Relaxed point defects in NiCuSb2 (P-3m1)

Each is one defect in a periodic cell, named by the atoms that it adds and removes. Nearby atoms may have rearranged, and its site needn't be the most stable one. Unless it was free, the lattice is the bulk crystal's, which may come from another functional.

One Ni vacancy (Cu12Ni11Sb24), relaxed in r2SCAN:
47
Lattice="8.1276 0 -5.1087 -4.0638 7.0387 -5.1087 4.0638 7.0387 5.1087" pbc="T T T"
Cu 4.064 7.039 -7.723
Sb 4.069 4.69 -6.269
Sb 2.028 8.208 -6.269
Sb 6.095 8.217 -6.269
Ni 2.032 3.519 -5.109
Ni 6.109 3.487 -5.11
Ni -0.035 7.044 -5.11
Ni 4.064 7.039 -5.116
Ni 6.117 10.586 -5.11
Sb 2.02 5.871 -3.961
Sb 6.096 5.853 -3.961
Sb 4.075 9.392 -3.961
Sb 4.056 2.343 -3.947
Sb 8.123 2.307 -3.945
Sb -2.064 5.889 -3.945
Sb 0.001 9.394 -3.947
Sb 8.135 9.38 -3.947
Sb 6.132 12.92 -3.945
Cu 4.064 0 -2.554
Cu -2.032 3.519 -2.554
Cu 2.044 3.524 -2.556
Cu 6.097 3.532 -2.552
Cu 0.01 7.031 -2.552
Cu 4.064 7.039 -2.554
Cu 8.117 7.047 -2.556
Cu 2.03 10.545 -2.556
Cu 6.084 10.553 -2.552
Sb 1.995 1.158 -1.164
Sb -0.007 4.698 -1.162
Sb 8.127 4.683 -1.162
Sb 10.191 8.188 -1.164
Sb 4.072 11.735 -1.162
Sb 0.005 11.771 -1.164
Sb 4.053 4.685 -1.147
Sb 2.031 8.225 -1.147
Sb 6.107 8.206 -1.147
Ni 2.01 3.492 0.001
Ni 6.096 3.519 0
Ni 0 7.039 0
Ni 4.064 7.039 0.007
Ni 8.163 7.034 0.001
Ni 2.019 10.591 0.001
Sb 2.033 5.86 1.16
Sb 6.1 5.869 1.16
Sb 4.059 9.387 1.16
Cu 2.032 3.519 2.554
Cu 4.064 7.039 2.614

One Cu vacancy (Cu11Ni12Sb24), relaxed in r2SCAN:
47
Lattice="8.1276 0 -5.1087 -4.0638 7.0387 -5.1087 4.0638 7.0387 5.1087" pbc="T T T"
Cu 6.061 3.568 -7.668
Cu 0.059 7.044 -7.668
Cu 6.071 10.504 -7.668
Sb 4.06 4.756 -6.256
Sb 2.089 8.183 -6.256
Sb 6.042 8.177 -6.256
Ni 2.029 3.528 -5.103
Ni 6.096 3.519 -5.109
Ni 0 7.039 -5.109
Ni 4.064 7.039 -5.067
Ni 8.122 7.032 -5.103
Ni 2.041 10.556 -5.103
Ni 6.096 10.558 -5.109
Sb 8.132 2.282 -3.961
Sb 4.065 2.365 -3.969
Sb -2.089 5.894 -3.961
Sb 0.016 9.375 -3.969
Sb 8.111 9.376 -3.969
Sb 6.149 12.94 -3.961
Sb 6.099 5.848 -3.933
Sb 2.016 5.872 -3.933
Sb 4.077 9.396 -3.933
Cu 2.032 3.519 -2.554
Cu 8.128 7.039 -2.554
Cu 2.032 10.558 -2.554
Cu 6.13 3.471 -2.55
Cu -0.059 7.033 -2.55
Cu 4.064 7.039 -2.533
Cu 6.121 10.612 -2.55
Sb 2.048 1.167 -1.176
Sb 4.081 4.682 -1.157
Sb 2.015 8.202 -1.157
Sb 6.096 8.232 -1.157
Sb 10.157 8.229 -1.176
Sb -0.013 11.72 -1.176
Sb -0.001 4.674 -1.139
Sb 8.144 4.701 -1.139
Sb 4.048 11.741 -1.139
Ni 2.035 3.511 -0.005
Ni 4.064 7.039 0
Ni 8.133 7.045 -0.005
Ni 2.023 10.56 -0.005
Sb 2.032 5.846 1.157
Sb 6.113 5.875 1.157
Sb 4.047 9.395 1.157
Cu 4.064 7.039 2.533
Ni 4.064 7.039 5.067

One Sb vacancy (Cu12Ni12Sb23), relaxed in r2SCAN:
47
Lattice="8.1276 0 -5.1087 -4.0638 7.0387 -5.1087 4.0638 7.0387 5.1087" pbc="T T T"
Cu 4.018 7.21 -7.726
Sb 4.04 4.737 -6.291
Sb 6.063 8.2 -6.281
Sb 2.037 8.286 -6.304
Ni 6.04 3.536 -5.16
Ni 0.011 7.045 -5.103
Ni 4.065 7.035 -5.11
Ni 8.101 7.038 -5.105
Ni 2.009 10.547 -5.07
Ni 6.075 10.557 -5.106
Ni 8.11 14.017 -5.12
Cu 8.168 2.306 -4.25
Sb 2.033 5.884 -3.974
Sb 8.109 9.373 -3.95
Sb 6.069 12.911 -3.96
Sb 4.119 2.372 -3.944
Sb 6.104 5.779 -3.934
Sb -2.066 5.89 -3.945
Sb -0.049 9.372 -3.926
Sb 4.053 9.37 -3.942
Cu 9.997 3.43 -2.601
Cu 2.075 3.524 -2.552
Cu 6.072 10.572 -2.551
Cu 10.138 10.566 -2.574
Cu 4.026 0.057 -2.536
Cu -0.01 6.973 -2.534
Cu 4.103 6.999 -2.546
Cu 8.134 7.027 -2.539
Cu 2.008 10.532 -2.533
Sb 8.052 4.622 -1.202
Sb 4.12 4.668 -1.155
Sb -0.054 11.693 -1.176
Sb 1.982 1.194 -1.063
Sb -0.008 4.624 -1.052
Sb 2.025 8.19 -1.144
Sb 6.108 8.216 -1.128
Sb 10.186 8.233 -1.053
Sb 4.051 11.745 -1.147
Ni 2.064 3.548 -0.005
Ni 4.048 7.036 0.016
Ni 8.111 7.006 -0.001
Ni 2.018 10.566 0.003
Ni 6.098 10.551 0.004
Sb 2.018 5.837 1.164
Sb 6.088 5.863 1.174
Sb 4.061 9.392 1.179
Cu 4.044 7.03 2.563
